Relaxed structures: V11Ru

In V11Ru, one V atom in 22 (site 3 of 5) was replaced by Fe, Hf or Ta. All runs used one cell of 24 atoms, in which the atoms and the lattice relaxed.

Fe substituting for V (site 3 of 5) in V11Ru (C2/m), 1 in 22, relaxed in PBEsol:
24
Lattice="2.0896 2.954 -6.2196 -2.0896 -2.954 -6.2196 -4.1629 5.8964 0" pbc="T T T"
V -0.003 1.477 -10.362
V -4.16 4.42 -10.362
V -2.081 2.948 -10.339
V 0 0 -8.314
V -2.104 1.465 -8.295
V -4.165 2.947 -8.283
V 0.002 2.949 -8.283
V -2.059 4.432 -8.295
Ru -2.096 -0.002 -6.226
V -4.166 1.468 -6.236
V -0.001 1.49 -6.226
V -2.081 2.948 -6.217
V -4.162 4.406 -6.226
V 0.004 4.428 -6.236
Ru -2.067 5.898 -6.226
V -4.171 2.949 -4.161
V 0.008 2.947 -4.161
V 0 0 -4.117
V -2.088 1.494 -4.119
V -2.075 4.403 -4.119
V -0.019 1.482 -2.076
Fe -2.081 2.948 -2.084
V -4.144 4.414 -2.076
V 0 0 -0.014

Fe substituting for V (site 3 of 5) in V11Ru (C2/m), 1 in 22, relaxed in HSE06 (doubtful: this method may have relaxed the cell to another structure than the given one):
24
Lattice="2.1476 2.9808 -6.028 -2.1476 -2.9808 -6.028 -4.2838 5.9537 0" pbc="T T T"
V -0.006 1.5 -10.035
V -2.142 2.977 -10.007
V -4.277 4.453 -10.035
V 0 0 -8.048
V -2.167 1.475 -8.04
V -4.288 2.99 -8.017
V 0.005 2.963 -8.017
V -2.116 4.478 -8.04
V -4.285 1.465 -6.055
V 0.002 4.489 -6.055
Ru -2.163 0.005 -6.024
V -0.003 1.48 -6.03
V -2.142 2.977 -6.026
V -4.281 4.474 -6.03
Ru -2.121 5.948 -6.024
V -4.312 2.989 -4.059
V 0.028 2.965 -4.059
V 0 0 -3.978
V -2.152 1.523 -3.981
V -2.132 4.431 -3.981
V -0.022 1.513 -2.017
Fe -2.142 2.977 -2.036
V -4.262 4.441 -2.017
V 0 0 -0.032

Hf substituting for V (site 3 of 5) in V11Ru (C2/m), 1 in 22, relaxed in PBEsol:
24
Lattice="2.1021 2.9749 -6.3182 -2.1021 -2.9749 -6.3182 -4.2353 5.9718 0" pbc="T T T"
V 0 0 -12.62
V 0.005 1.468 -10.531
V -2.118 2.986 -10.491
V -4.24 4.504 -10.531
V 0 0 -8.464
V -2.033 1.55 -8.412
V -4.235 3.015 -8.402
V 0 2.957 -8.402
V -2.203 4.422 -8.412
Ru -2.092 -0.004 -6.313
V 0.008 1.491 -6.311
V -2.118 2.986 -6.321
V -4.244 4.481 -6.311
Ru -2.143 5.976 -6.313
V -4.237 1.562 -6.24
V 0.001 4.409 -6.24
V -2.107 1.426 -4.311
V -2.128 4.546 -4.311
V 0 0 -4.187
V -4.238 2.99 -4.234
V 0.002 2.982 -4.234
V 0.075 1.442 -2.11
Hf -2.118 2.986 -2.142
V -4.31 4.529 -2.11

Hf substituting for V (site 3 of 5) in V11Ru (C2/m), 1 in 22, relaxed in HSE06:
24
Lattice="2.0897 2.9883 -6.3596 -2.0897 -2.9883 -6.3596 -4.2333 6.0149 0" pbc="T T T"
V 0 0 -12.697
V 0.013 1.447 -10.597
V -4.246 4.568 -10.597
V -2.117 3.007 -10.538
V 0 0 -8.557
V -2.001 1.577 -8.463
V -2.232 4.438 -8.463
V -0.006 2.936 -8.443
V -4.227 3.079 -8.443
Ru -2.074 -0.005 -6.355
V -2.117 3.007 -6.37
Ru -2.159 6.02 -6.355
V 0.016 1.487 -6.348
V -4.24 1.613 -6.255
V 0.007 4.402 -6.255
V -4.25 4.528 -6.348
V -2.104 1.391 -4.373
V -2.129 4.624 -4.373
V -4.223 3.005 -4.265
V -0.01 3.01 -4.265
V 0 0 -4.193
Hf -2.117 3.007 -2.154
V 0.1 1.441 -2.142
V -4.333 4.574 -2.142

Ta substituting for V (site 3 of 5) in V11Ru (C2/m), 1 in 22, relaxed in PBEsol:
24
Lattice="2.1058 2.9749 -6.2873 -2.1058 -2.9749 -6.2873 -4.2116 5.9498 0" pbc="T T T"
V 0 0 -12.566
V 0.005 1.475 -10.483
V -4.216 4.475 -10.483
V -2.106 2.975 -10.443
V 0 0 -8.424
V -2.061 1.517 -8.377
V -4.214 2.996 -8.365
V 0.002 2.954 -8.365
V -2.15 4.432 -8.377
Ru -2.09 -0.005 -6.279
V 0.006 1.488 -6.284
V -2.106 2.975 -6.288
V -4.217 4.462 -6.284
Ru -2.122 5.955 -6.279
V -4.217 1.525 -6.243
V 0.005 4.424 -6.243
V 0 0 -4.161
V -2.101 1.45 -4.242
V -4.222 2.974 -4.219
V 0.01 2.975 -4.219
V -2.11 4.5 -4.242
V 0.046 1.46 -2.097
Ta -2.106 2.975 -2.121
V -4.257 4.49 -2.097

Ta substituting for V (site 3 of 5) in V11Ru (C2/m), 1 in 22, relaxed in HSE06:
24
Lattice="2.1055 2.9936 -6.2967 -2.1055 -2.9936 -6.2967 -4.2008 5.98 0" pbc="T T T"
V 0 0 -12.592
V 0.013 1.459 -10.496
V -4.214 4.521 -10.496
V -2.1 2.99 -10.431
V 0 0 -8.471
V -2.039 1.532 -8.388
V 0.006 2.949 -8.361
V -4.207 3.031 -8.361
V -2.162 4.448 -8.388
Ru -2.079 -0.009 -6.288
V 0.014 1.485 -6.294
V -2.1 2.99 -6.31
V -4.214 4.495 -6.294
Ru -2.122 5.989 -6.288
V -4.22 1.544 -6.231
V 0.02 4.436 -6.231
V -2.094 1.418 -4.266
V -2.107 4.562 -4.266
V -4.206 2.975 -4.24
V 0.006 3.005 -4.24
V 0 0 -4.143
V 0.068 1.46 -2.113
Ta -2.1 2.99 -2.12
V -4.268 4.52 -2.113
